Relaxed structures from a DFT study of these cases:
- MoO2Cl2 adsorbed on a full inhibitor layer of HCOOH (bound by HCOOH → CHO2* + ½ H2; 7.2 per nm²) on bare Mo(110)
- the reaction MoO2Cl2 → MoOCl2* + O* at a full inhibitor layer of HCOOH (bound by HCOOH → CHO2* + ½ H2; 7.2 per nm²) on bare Mo(110)
- the reaction MoO2Cl2 → MoO2Cl* + Cl* at a full inhibitor layer of HCOOH (bound by HCOOH → CHO2* + ½ H2; 7.2 per nm²) on bare Mo(110)
- MoO2Cl2 adsorbed on a full inhibitor layer of HCOOH (bound by HCOOH → CHO2* + ½ H2; 7.2 per nm²), less one molecule per cell, on bare Mo(110)
- the reaction MoO2Cl2 → MoO2Cl* + Cl* at a full inhibitor layer of HCOOH (bound by HCOOH → CHO2* + ½ H2; 7.2 per nm²), less one molecule per cell, on bare Mo(110)

They can include metastable forms and reference structures, such as a clean host or a free molecule. Learned potentials proposed many of the starting structures, and made any amorphous part.

A slab (C11Cl2H11Mo89O24), relaxed in r2SCAN+rVV10 with the first 44 atoms held:
137
Lattice="12.9631 0 0 -6.1003 11.8623 0 0 0 27.5" pbc="T T F"
Mo 6.482 0 6
Mo 9.15 0.539 6
Mo 11.819 1.078 6
Mo 1.525 1.618 6
Mo 4.194 2.157 6
Mo 6.863 2.696 6
Mo 9.532 3.235 6
Mo -0.762 3.774 6
Mo 1.906 4.314 6
Mo 4.575 4.853 6
Mo 7.244 5.392 6
Mo -3.05 5.931 6
Mo -0.381 6.47 6
Mo 2.288 7.01 6
Mo 4.957 7.549 6
Mo 7.625 8.088 6
Mo -2.669 8.627 6
Mo 0 9.166 6
Mo 2.669 9.706 6
Mo 5.338 10.245 6
Mo -4.957 10.784 6
Mo -2.288 11.323 6
Mo 0 0 8.223
Mo 2.669 0.539 8.223
Mo 5.338 1.078 8.223
Mo 8.007 1.618 8.223
Mo 10.676 2.157 8.223
Mo 0.381 2.696 8.223
Mo 3.05 3.235 8.223
Mo 5.719 3.774 8.223
Mo 8.388 4.314 8.223
Mo -1.906 4.853 8.223
Mo 0.763 5.392 8.223
Mo 3.431 5.931 8.223
Mo 6.1 6.47 8.223
Mo 8.769 7.01 8.223
Mo -1.525 7.549 8.223
Mo 1.144 8.088 8.223
Mo 3.813 8.627 8.223
Mo 6.482 9.166 8.223
Mo -3.813 9.706 8.223
Mo -1.144 10.245 8.223
Mo 1.525 10.784 8.223
Mo 4.194 11.323 8.223
Mo 9.147 0.546 10.449
Mo 11.817 1.081 10.427
Mo 4.197 2.153 10.445
Mo 6.852 2.692 10.445
Mo 9.538 3.231 10.447
Mo 1.907 4.313 10.443
Mo 4.575 4.861 10.442
Mo 7.249 5.383 10.445
Mo 9.908 5.929 10.447
Mo -0.377 6.473 10.449
Mo 2.281 7.018 10.445
Mo 4.957 7.541 10.442
Mo 7.624 8.089 10.443
Mo -0.006 9.171 10.448
Mo 2.677 9.71 10.445
Mo 5.334 10.249 10.444
Mo -2.286 11.323 10.429
Mo 1.527 1.616 10.462
Mo -0.765 3.778 10.452
Mo -2.664 8.625 10.45
Mo -4.96 10.786 10.46
Mo 0.383 11.855 10.45
Mo 12.954 0.008 12.639
Mo 2.671 0.53 12.647
Mo 5.27 1.072 12.63
Mo 8.045 1.611 12.627
Mo 10.682 2.153 12.648
Mo 0.398 2.707 12.62
Mo 3.031 3.272 12.613
Mo 5.727 3.75 12.636
Mo 8.354 4.288 12.623
Mo -1.867 4.851 12.636
Mo 0.751 5.439 12.634
Mo 3.449 5.933 12.623
Mo 6.086 6.466 12.623
Mo 8.784 6.963 12.63
Mo -1.56 7.551 12.635
Mo 1.182 8.114 12.624
Mo 3.81 8.646 12.631
Mo 6.506 9.126 12.617
Mo -3.827 9.697 12.615
Mo 1.485 10.793 12.636
Mo 4.26 11.324 12.623
Mo -1.147 10.25 12.655
O 0.216 0.093 14.707
O 2.416 0.445 14.715
O 5.25 1.289 14.717
O 8.036 1.379 14.704
O 10.805 2.403 14.71
O 0.634 2.922 14.702
O 2.828 3.281 14.7
O 5.596 3.491 14.707
O 8.341 4.481 14.715
O -1.859 4.616 14.722
O 0.884 5.717 14.71
O 3.667 6.042 14.709
O 5.872 6.346 14.709
O 8.654 6.688 14.705
O -1.566 7.785 14.717
O 1.199 7.923 14.715
O 3.949 8.894 14.705
O 6.723 9.114 14.707
O -4.048 9.479 14.685
O -1.274 9.998 14.715
O 1.528 11.048 14.715
O 4.286 11.099 14.712
C 1.312 0.283 15.3
C 7.856 0.281 15.293
C 5.386 2.397 15.298
C 1.726 3.159 15.29
C 10.981 3.501 15.298
C 8.469 5.591 15.294
C 4.77 6.19 15.295
C 1.07 6.815 15.296
C -1.455 8.898 15.3
C 7.834 9.235 15.286
C 4.15 9.99 15.291
H 1.304 0.311 16.393
H 7.901 0.28 16.386
H 5.318 2.411 16.39
H 1.718 3.241 16.381
H 11.022 3.486 16.392
H 8.423 5.605 16.388
H 4.771 6.182 16.39
H 1.119 6.804 16.39
H -1.512 8.911 16.393
H 7.87 9.148 16.375
H 4.206 9.977 16.385
O 3.268 1.372 17.664
O -3.447 10.511 17.697
Cl -0.253 11.194 17.962
Mo -2.436 11.722 18.319
Cl -2.671 11.807 20.573

A slab (C11Cl2H11Mo89O24, net moment 0.5 μB), relaxed in r2SCAN+rVV10 with the first 44 atoms held:
137
Lattice="12.9631 0 0 -6.1003 11.8623 0 0 0 27.5" pbc="T T F"
Mo 6.482 0 6
Mo 9.15 0.539 6
Mo 11.819 1.078 6
Mo 1.525 1.618 6
Mo 4.194 2.157 6
Mo 6.863 2.696 6
Mo 9.532 3.235 6
Mo -0.762 3.774 6
Mo 1.906 4.314 6
Mo 4.575 4.853 6
Mo 7.244 5.392 6
Mo -3.05 5.931 6
Mo -0.381 6.47 6
Mo 2.288 7.01 6
Mo 4.957 7.549 6
Mo 7.625 8.088 6
Mo -2.669 8.627 6
Mo 0 9.166 6
Mo 2.669 9.706 6
Mo 5.338 10.245 6
Mo -4.957 10.784 6
Mo -2.288 11.323 6
Mo 0 0 8.223
Mo 2.669 0.539 8.223
Mo 5.338 1.078 8.223
Mo 8.007 1.618 8.223
Mo 10.676 2.157 8.223
Mo 0.381 2.696 8.223
Mo 3.05 3.235 8.223
Mo 5.719 3.774 8.223
Mo 8.388 4.314 8.223
Mo -1.906 4.853 8.223
Mo 0.763 5.392 8.223
Mo 3.431 5.931 8.223
Mo 6.1 6.47 8.223
Mo 8.769 7.01 8.223
Mo -1.525 7.549 8.223
Mo 1.144 8.088 8.223
Mo 3.813 8.627 8.223
Mo 6.482 9.166 8.223
Mo -3.813 9.706 8.223
Mo -1.144 10.245 8.223
Mo 1.525 10.784 8.223
Mo 4.194 11.323 8.223
Mo 11.819 1.081 10.428
Mo 4.199 2.152 10.445
Mo 6.854 2.694 10.448
Mo 9.536 3.228 10.448
Mo 1.906 4.31 10.444
Mo 4.574 4.859 10.442
Mo 7.25 5.384 10.444
Mo 9.907 5.928 10.447
Mo -0.374 6.474 10.446
Mo 2.282 7.018 10.445
Mo 4.956 7.541 10.443
Mo 7.625 8.091 10.445
Mo -0.004 9.173 10.449
Mo 2.677 9.707 10.448
Mo 5.333 10.248 10.444
Mo -2.287 11.32 10.427
Mo 9.146 0.545 10.45
Mo 1.528 1.618 10.463
Mo -0.765 3.779 10.45
Mo -2.665 8.622 10.45
Mo -4.959 10.784 10.461
Mo 0.386 11.855 10.451
Mo 12.958 0.004 12.638
Mo 2.672 0.532 12.642
Mo 5.272 1.069 12.623
Mo 8.046 1.614 12.635
Mo 10.677 2.156 12.646
Mo 0.396 2.706 12.626
Mo 3.028 3.275 12.618
Mo 5.727 3.75 12.637
Mo 8.349 4.291 12.628
Mo -1.87 4.854 12.626
Mo 0.751 5.433 12.634
Mo 3.446 5.935 12.619
Mo 6.082 6.465 12.619
Mo 8.778 6.967 12.632
Mo -1.564 7.549 12.63
Mo 1.181 8.112 12.629
Mo 3.803 8.651 12.636
Mo 6.501 9.126 12.619
Mo -3.827 9.695 12.62
Mo 1.485 10.791 12.642
Mo 4.26 11.331 12.621
Mo -1.144 10.249 12.65
O 0.225 0.085 14.705
O 2.423 0.446 14.705
O 5.246 1.283 14.707
O 8.029 1.379 14.708
O 10.797 2.412 14.708
O 0.63 2.911 14.706
O 2.821 3.283 14.701
O 5.587 3.485 14.706
O 8.332 4.489 14.718
O -1.867 4.624 14.713
O 0.873 5.707 14.706
O 3.658 6.051 14.704
O 5.864 6.345 14.704
O 8.647 6.696 14.704
O -1.575 7.785 14.712
O 1.191 7.913 14.718
O 3.939 8.91 14.708
O 6.717 9.113 14.706
O -4.056 9.482 14.685
O -1.278 9.996 14.707
O 1.525 11.048 14.716
O 4.285 11.112 14.708
C 1.322 0.276 15.296
C 7.845 0.281 15.297
C 5.376 2.39 15.294
C 1.721 3.15 15.294
C 10.972 3.512 15.293
C 8.46 5.6 15.295
C 4.762 6.195 15.291
C 1.057 6.804 15.296
C -1.463 8.899 15.296
C 7.826 9.239 15.288
C 4.143 10.007 15.291
H 1.322 0.296 16.388
H 7.878 0.281 16.39
H 5.3 2.399 16.386
H 1.716 3.224 16.385
H 11.013 3.501 16.387
H 8.413 5.616 16.389
H 4.762 6.189 16.386
H 1.095 6.792 16.391
H -1.525 8.914 16.388
H 7.864 9.156 16.377
H 4.196 9.998 16.385
O 3.284 1.356 17.656
O -3.446 10.478 17.687
Cl -0.241 11.151 17.968
Mo -2.433 11.695 18.304
Cl -2.644 11.773 20.565

A slab (C11Cl2H11Mo89O24), relaxed in r2SCAN+rVV10 with the first 44 atoms held:
137
Lattice="12.9631 0 0 -6.1003 11.8623 0 0 0 27.5" pbc="T T F"
Mo 6.482 0 6
Mo 9.15 0.539 6
Mo 11.819 1.078 6
Mo 1.525 1.618 6
Mo 4.194 2.157 6
Mo 6.863 2.696 6
Mo 9.532 3.235 6
Mo -0.762 3.774 6
Mo 1.906 4.314 6
Mo 4.575 4.853 6
Mo 7.244 5.392 6
Mo -3.05 5.931 6
Mo -0.381 6.47 6
Mo 2.288 7.01 6
Mo 4.957 7.549 6
Mo 7.625 8.088 6
Mo -2.669 8.627 6
Mo 0 9.166 6
Mo 2.669 9.706 6
Mo 5.338 10.245 6
Mo -4.957 10.784 6
Mo -2.288 11.323 6
Mo 0 0 8.223
Mo 2.669 0.539 8.223
Mo 5.338 1.078 8.223
Mo 8.007 1.618 8.223
Mo 10.676 2.157 8.223
Mo 0.381 2.696 8.223
Mo 3.05 3.235 8.223
Mo 5.719 3.774 8.223
Mo 8.388 4.314 8.223
Mo -1.906 4.853 8.223
Mo 0.763 5.392 8.223
Mo 3.431 5.931 8.223
Mo 6.1 6.47 8.223
Mo 8.769 7.01 8.223
Mo -1.525 7.549 8.223
Mo 1.144 8.088 8.223
Mo 3.813 8.627 8.223
Mo 6.482 9.166 8.223
Mo -3.813 9.706 8.223
Mo -1.144 10.245 8.223
Mo 1.525 10.784 8.223
Mo 4.194 11.323 8.223
Mo 9.141 0.551 10.444
Mo 11.819 1.081 10.426
Mo 4.197 2.16 10.437
Mo 6.866 2.704 10.432
Mo 1.908 4.31 10.446
Mo 4.576 4.856 10.448
Mo 9.897 5.919 10.429
Mo 2.286 7.013 10.447
Mo 4.957 7.541 10.443
Mo 7.621 8.09 10.439
Mo 2.677 9.713 10.441
Mo 5.332 10.25 10.442
Mo 1.531 1.615 10.472
Mo 9.539 3.231 10.457
Mo -0.767 3.781 10.454
Mo 7.245 5.38 10.454
Mo -0.378 6.469 10.45
Mo -2.655 8.619 10.465
Mo 0.003 9.168 10.452
Mo -4.952 10.782 10.461
Mo -2.284 11.315 10.457
Mo 0.371 11.858 10.466
Mo 5.328 1.084 12.549
Mo 12.937 0.015 12.623
Mo 8.018 1.618 12.649
Mo 10.66 2.147 12.645
Mo 0.394 2.72 12.62
Mo 3.044 3.275 12.628
Mo 8.354 4.301 12.63
Mo 0.754 5.43 12.634
Mo 3.443 5.935 12.626
Mo 6.085 6.47 12.618
Mo 8.78 6.973 12.631
Mo -1.594 7.516 12.575
Mo 1.203 8.106 12.615
Mo 3.808 8.645 12.627
Mo 6.502 9.131 12.62
Mo -3.861 9.706 12.616
Mo 1.522 10.775 12.618
Mo 4.255 11.337 12.621
Mo 2.628 0.559 12.663
Mo 5.713 3.729 12.665
Mo -1.867 4.874 12.651
Mo -1.135 10.231 12.74
O -1.426 8.761 14.274
O 0.068 0.105 14.702
O 2.241 0.54 14.731
O 7.89 1.356 14.733
O 10.769 2.384 14.713
O 0.625 2.944 14.696
O 2.82 3.328 14.718
O 5.711 3.53 14.682
O 8.363 4.541 14.739
O -1.858 4.589 14.714
O 0.872 5.697 14.706
O 3.662 6.089 14.715
O 5.868 6.401 14.723
O 8.696 6.745 14.704
O 1.154 7.904 14.706
O 3.951 8.904 14.699
O 6.722 9.131 14.715
O -4.056 9.547 14.705
O 1.654 10.989 14.704
O 4.307 11.105 14.702
Cl -1.141 11.802 14.679
C 7.829 0.231 15.303
C 1.143 0.344 15.31
C 1.707 3.209 15.291
C 10.971 3.48 15.298
C 8.543 5.652 15.305
C 4.755 6.295 15.3
C 1.025 6.8 15.295
C 7.827 9.28 15.296
C 4.16 10 15.283
C -1.539 8.628 15.593
C 5.816 3.324 15.896
O -1.614 7.559 16.144
H -1.539 9.597 16.11
H 7.842 0.217 16.399
H 1.131 0.393 16.404
H 1.673 3.32 16.379
H 11.026 3.472 16.392
H 8.577 5.674 16.401
H 4.738 6.375 16.394
H 1.04 6.797 16.388
H 7.854 9.183 16.387
H 4.213 9.988 16.377
O 5.144 2.394 16.486
H 6.501 3.923 16.501
O 2.693 1.399 17.874
Mo 4.365 1.627 18.069
Cl -0.638 11.501 18.324
O 4.694 2.66 19.364

A slab (C11Cl2H11Mo89O24), relaxed in r2SCAN+rVV10 with the first 44 atoms held:
137
Lattice="12.9631 0 0 -6.1003 11.8623 0 0 0 27.5" pbc="T T F"
Mo 6.482 0 6
Mo 9.15 0.539 6
Mo 11.819 1.078 6
Mo 1.525 1.618 6
Mo 4.194 2.157 6
Mo 6.863 2.696 6
Mo 9.532 3.235 6
Mo -0.762 3.774 6
Mo 1.906 4.314 6
Mo 4.575 4.853 6
Mo 7.244 5.392 6
Mo -3.05 5.931 6
Mo -0.381 6.47 6
Mo 2.288 7.01 6
Mo 4.957 7.549 6
Mo 7.625 8.088 6
Mo -2.669 8.627 6
Mo 0 9.166 6
Mo 2.669 9.706 6
Mo 5.338 10.245 6
Mo -4.957 10.784 6
Mo -2.288 11.323 6
Mo 0 0 8.223
Mo 2.669 0.539 8.223
Mo 5.338 1.078 8.223
Mo 8.007 1.618 8.223
Mo 10.676 2.157 8.223
Mo 0.381 2.696 8.223
Mo 3.05 3.235 8.223
Mo 5.719 3.774 8.223
Mo 8.388 4.314 8.223
Mo -1.906 4.853 8.223
Mo 0.763 5.392 8.223
Mo 3.431 5.931 8.223
Mo 6.1 6.47 8.223
Mo 8.769 7.01 8.223
Mo -1.525 7.549 8.223
Mo 1.144 8.088 8.223
Mo 3.813 8.627 8.223
Mo 6.482 9.166 8.223
Mo -3.813 9.706 8.223
Mo -1.144 10.245 8.223
Mo 1.525 10.784 8.223
Mo 4.194 11.323 8.223
Mo 9.141 0.552 10.444
Mo 11.821 1.08 10.424
Mo 4.198 2.16 10.438
Mo 6.866 2.704 10.432
Mo 1.908 4.31 10.446
Mo 9.895 5.917 10.43
Mo -0.379 6.468 10.449
Mo 2.286 7.012 10.447
Mo 4.957 7.542 10.442
Mo 7.623 8.091 10.438
Mo 2.676 9.713 10.441
Mo 5.333 10.251 10.441
Mo 1.532 1.615 10.473
Mo 9.539 3.229 10.457
Mo -0.767 3.78 10.454
Mo 4.579 4.856 10.451
Mo 7.247 5.381 10.452
Mo -2.657 8.617 10.463
Mo 0.003 9.168 10.452
Mo -4.952 10.783 10.461
Mo -2.284 11.313 10.458
Mo 0.373 11.859 10.467
Mo 12.941 0.015 12.629
Mo 5.334 1.08 12.555
Mo 10.661 2.147 12.645
Mo 0.39 2.715 12.617
Mo 3.05 3.279 12.631
Mo 8.346 4.295 12.634
Mo 0.754 5.428 12.631
Mo 3.443 5.934 12.629
Mo 6.084 6.487 12.614
Mo 8.779 6.972 12.637
Mo -1.597 7.51 12.571
Mo 1.203 8.106 12.615
Mo 3.804 8.649 12.624
Mo 6.501 9.14 12.616
Mo -3.86 9.705 12.616
Mo 1.523 10.774 12.617
Mo 4.257 11.344 12.618
Mo 2.632 0.56 12.655
Mo 8.01 1.626 12.657
Mo 5.707 3.734 12.665
Mo -1.866 4.873 12.654
Mo -1.138 10.224 12.735
O -1.43 8.753 14.269
O 0.098 0.121 14.71
O 2.273 0.553 14.735
O 7.887 1.354 14.734
O 10.759 2.382 14.712
O 0.614 2.951 14.692
O 2.804 3.338 14.721
O 8.35 4.526 14.724
O -1.865 4.585 14.713
O 0.88 5.694 14.703
O 3.672 6.103 14.71
O 5.866 6.478 14.699
O 8.664 6.731 14.704
O 1.153 7.902 14.705
O 3.949 8.917 14.693
O 6.718 9.153 14.708
O -4.056 9.543 14.706
O 1.679 10.987 14.7
O 4.325 11.115 14.698
Cl -1.108 11.76 14.697
O 5.639 3.729 14.755
C 7.855 0.228 15.302
C 1.175 0.363 15.314
C 1.687 3.223 15.295
C 10.957 3.477 15.298
C 8.494 5.635 15.302
C 4.766 6.333 15.29
C 1.03 6.797 15.293
C 7.822 9.285 15.293
C 4.171 10.01 15.278
H 4.816 2.071 15.58
C -1.548 8.605 15.585
C 5.248 3.064 15.718
O -1.618 7.53 16.125
H -1.555 9.568 16.112
H 7.894 0.214 16.396
H 1.157 0.418 16.408
H 1.654 3.338 16.381
H 11.002 3.471 16.392
H 8.478 5.652 16.396
H 4.76 6.404 16.383
H 1.05 6.792 16.387
H 7.845 9.181 16.384
H 4.23 9.996 16.372
O 5.337 3.527 16.929
O 2.931 2.154 18.078
Mo 4.529 2.583 18.465
Cl 5.873 0.74 18.564
O 4.635 3.57 19.83

A slab (C11Cl2H11Mo89O24, net moment 0.7 μB), relaxed in r2SCAN+rVV10 with the first 44 atoms held:
137
Lattice="12.9631 0 0 -6.1003 11.8623 0 0 0 27.5" pbc="T T F"
Mo 6.482 0 6
Mo 9.15 0.539 6
Mo 11.819 1.078 6
Mo 1.525 1.618 6
Mo 4.194 2.157 6
Mo 6.863 2.696 6
Mo 9.532 3.235 6
Mo -0.762 3.774 6
Mo 1.906 4.314 6
Mo 4.575 4.853 6
Mo 7.244 5.392 6
Mo -3.05 5.931 6
Mo -0.381 6.47 6
Mo 2.288 7.01 6
Mo 4.957 7.549 6
Mo 7.625 8.088 6
Mo -2.669 8.627 6
Mo 0 9.166 6
Mo 2.669 9.706 6
Mo 5.338 10.245 6
Mo -4.957 10.784 6
Mo -2.288 11.323 6
Mo 0 0 8.223
Mo 2.669 0.539 8.223
Mo 5.338 1.078 8.223
Mo 8.007 1.618 8.223
Mo 10.676 2.157 8.223
Mo 0.381 2.696 8.223
Mo 3.05 3.235 8.223
Mo 5.719 3.774 8.223
Mo 8.388 4.314 8.223
Mo -1.906 4.853 8.223
Mo 0.763 5.392 8.223
Mo 3.431 5.931 8.223
Mo 6.1 6.47 8.223
Mo 8.769 7.01 8.223
Mo -1.525 7.549 8.223
Mo 1.144 8.088 8.223
Mo 3.813 8.627 8.223
Mo 6.482 9.166 8.223
Mo -3.813 9.706 8.223
Mo -1.144 10.245 8.223
Mo 1.525 10.784 8.223
Mo 4.194 11.323 8.223
Mo 9.141 0.55 10.443
Mo 11.819 1.081 10.425
Mo 4.197 2.159 10.437
Mo 6.866 2.707 10.429
Mo 1.908 4.31 10.446
Mo 4.578 4.855 10.449
Mo 9.896 5.919 10.429
Mo -0.379 6.468 10.449
Mo 2.286 7.012 10.446
Mo 4.956 7.542 10.444
Mo 7.621 8.09 10.439
Mo 0.003 9.167 10.45
Mo 2.676 9.713 10.44
Mo 5.332 10.249 10.441
Mo 1.531 1.614 10.474
Mo 9.539 3.231 10.456
Mo -0.767 3.78 10.453
Mo 7.245 5.381 10.453
Mo -2.656 8.618 10.465
Mo -4.952 10.782 10.463
Mo -2.285 11.314 10.459
Mo 0.372 11.859 10.465
Mo 5.336 1.093 12.544
Mo 12.935 0.015 12.623
Mo 10.658 2.146 12.644
Mo 0.393 2.719 12.619
Mo 3.043 3.279 12.629
Mo 8.351 4.298 12.63
Mo 0.753 5.43 12.632
Mo 3.442 5.936 12.628
Mo 6.083 6.472 12.619
Mo 8.78 6.972 12.633
Mo -1.595 7.515 12.575
Mo 1.203 8.106 12.613
Mo 3.806 8.646 12.627
Mo 6.501 9.131 12.621
Mo -3.865 9.702 12.617
Mo 1.518 10.775 12.618
Mo 4.252 11.337 12.621
Mo 2.626 0.559 12.672
Mo 8.015 1.618 12.651
Mo 5.712 3.728 12.668
Mo -1.868 4.872 12.651
Mo -1.13 10.227 12.733
O -1.426 8.765 14.268
O 0.055 0.106 14.701
O 2.226 0.545 14.735
O 7.882 1.353 14.731
O 10.765 2.383 14.711
O 0.62 2.945 14.693
O 2.812 3.335 14.712
O 5.708 3.556 14.69
O 8.362 4.537 14.736
O -1.859 4.586 14.713
O 0.871 5.698 14.703
O 3.662 6.091 14.713
O 5.867 6.41 14.72
O 8.69 6.742 14.703
O 1.151 7.904 14.703
O 3.946 8.905 14.698
O 6.72 9.133 14.715
O -4.058 9.546 14.705
O 1.636 10.988 14.703
O 4.295 11.107 14.7
Cl -1.169 11.799 14.653
C 7.811 0.23 15.304
C 1.128 0.348 15.314
C 1.702 3.21 15.289
C 10.969 3.477 15.297
C 8.537 5.647 15.304
C 4.755 6.297 15.299
C 1.022 6.801 15.293
C 7.825 9.281 15.297
C 4.15 10.002 15.283
C -1.537 8.627 15.589
C 5.786 3.297 15.901
O -1.619 7.555 16.131
H -1.525 9.593 16.112
H 7.812 0.217 16.399
H 1.115 0.402 16.407
O 5.09 2.374 16.446
H 1.671 3.314 16.378
H 11.025 3.469 16.39
H 8.566 5.669 16.399
H 4.739 6.37 16.394
H 1.037 6.798 16.386
H 7.852 9.186 16.388
H 4.201 9.992 16.377
H 6.477 3.868 16.529
O 2.632 1.398 17.899
Mo 4.305 1.666 18.093
Cl -0.607 11.563 18.27
O 4.671 2.74 19.35

A slab (C11Cl2H11Mo89O24), relaxed in r2SCAN+rVV10 with the first 44 atoms held:
137
Lattice="12.9631 0 0 -6.1003 11.8623 0 0 0 27.5" pbc="T T F"
Mo 6.482 0 6
Mo 9.15 0.539 6
Mo 11.819 1.078 6
Mo 1.525 1.618 6
Mo 4.194 2.157 6
Mo 6.863 2.696 6
Mo 9.532 3.235 6
Mo -0.762 3.774 6
Mo 1.906 4.314 6
Mo 4.575 4.853 6
Mo 7.244 5.392 6
Mo -3.05 5.931 6
Mo -0.381 6.47 6
Mo 2.288 7.01 6
Mo 4.957 7.549 6
Mo 7.625 8.088 6
Mo -2.669 8.627 6
Mo 0 9.166 6
Mo 2.669 9.706 6
Mo 5.338 10.245 6
Mo -4.957 10.784 6
Mo -2.288 11.323 6
Mo 0 0 8.223
Mo 2.669 0.539 8.223
Mo 5.338 1.078 8.223
Mo 8.007 1.618 8.223
Mo 10.676 2.157 8.223
Mo 0.381 2.696 8.223
Mo 3.05 3.235 8.223
Mo 5.719 3.774 8.223
Mo 8.388 4.314 8.223
Mo -1.906 4.853 8.223
Mo 0.763 5.392 8.223
Mo 3.431 5.931 8.223
Mo 6.1 6.47 8.223
Mo 8.769 7.01 8.223
Mo -1.525 7.549 8.223
Mo 1.144 8.088 8.223
Mo 3.813 8.627 8.223
Mo 6.482 9.166 8.223
Mo -3.813 9.706 8.223
Mo -1.144 10.245 8.223
Mo 1.525 10.784 8.223
Mo 4.194 11.323 8.223
Mo 9.145 0.538 10.448
Mo 11.817 1.08 10.43
Mo 4.194 2.154 10.442
Mo 6.848 2.691 10.436
Mo 9.522 3.209 10.416
Mo 1.912 4.317 10.445
Mo 4.572 4.864 10.447
Mo 7.253 5.38 10.437
Mo 4.963 7.544 10.438
Mo 7.643 8.09 10.445
Mo -2.667 8.638 10.44
Mo 2.685 9.711 10.433
Mo 5.343 10.248 10.442
Mo -2.291 11.327 10.43
Mo 0.384 11.854 10.45
Mo 1.524 1.623 10.463
Mo -0.772 3.788 10.472
Mo -3.048 5.929 10.488
Mo -0.376 6.477 10.456
Mo 2.285 7.017 10.459
Mo -0.005 9.175 10.455
Mo -4.959 10.79 10.462
Mo 12.959 0.001 12.647
Mo 2.667 0.543 12.641
Mo 5.276 1.095 12.624
Mo 8.041 1.611 12.63
Mo 10.673 2.14 12.633
Mo 0.389 2.724 12.623
Mo 3.025 3.283 12.612
Mo 5.705 3.748 12.622
Mo 8.337 4.266 12.601
Mo 3.475 5.934 12.645
Mo 6.121 6.481 12.584
Mo 8.811 6.955 12.638
Mo 1.235 8.188 12.62
Mo 3.819 8.657 12.631
Mo 6.528 9.134 12.616
Mo -3.807 9.697 12.625
Mo -1.159 10.254 12.647
Mo 1.494 10.792 12.646
Mo 4.26 11.311 12.623
Mo -1.967 4.766 12.654
Mo 0.792 5.421 12.691
Mo -1.567 7.621 12.685
O -0.849 6.043 13.665
O 0.237 0.104 14.718
O 2.436 0.468 14.719
O 5.243 1.308 14.709
O 8.016 1.384 14.71
O 10.795 2.264 14.712
O 0.599 2.976 14.712
O 2.807 3.267 14.705
O 5.531 3.518 14.698
O 8.074 4.418 14.673
O 1.348 5.714 14.726
O 3.846 6.072 14.721
O 6.031 6.41 14.67
O 1.185 7.937 14.704
O 3.959 8.897 14.711
O 6.717 9.137 14.701
O -4.054 9.498 14.701
O -1.202 10.108 14.722
O 1.524 11.051 14.723
O 4.293 11.101 14.71
O 8.826 6.514 14.861
O -2.17 4.475 14.964
O -1.725 7.957 14.951
C 1.337 0.287 15.306
C 7.822 0.29 15.302
C 5.355 2.421 15.288
C 1.699 3.2 15.292
C 8.188 5.484 15.307
C 4.947 6.238 15.288
C 1.368 6.833 15.291
C 7.819 9.269 15.293
C 4.159 9.995 15.294
C 10.842 3.282 15.429
C -1.412 9.106 15.429
H 7.789 5.538 16.319
H 1.337 0.287 16.402
H 7.826 0.298 16.397
H 5.302 2.433 16.382
H 1.682 3.328 16.38
H 4.976 6.235 16.383
Mo -2.218 6.277 16.374
H 1.57 6.861 16.364
H 7.844 9.178 16.382
H 4.213 9.987 16.388
H 10.924 3.159 16.509
H -1.325 9.201 16.511
O -0.661 6.117 16.9
Cl -3.17 7.963 17.697
Cl 9.684 4.783 17.877
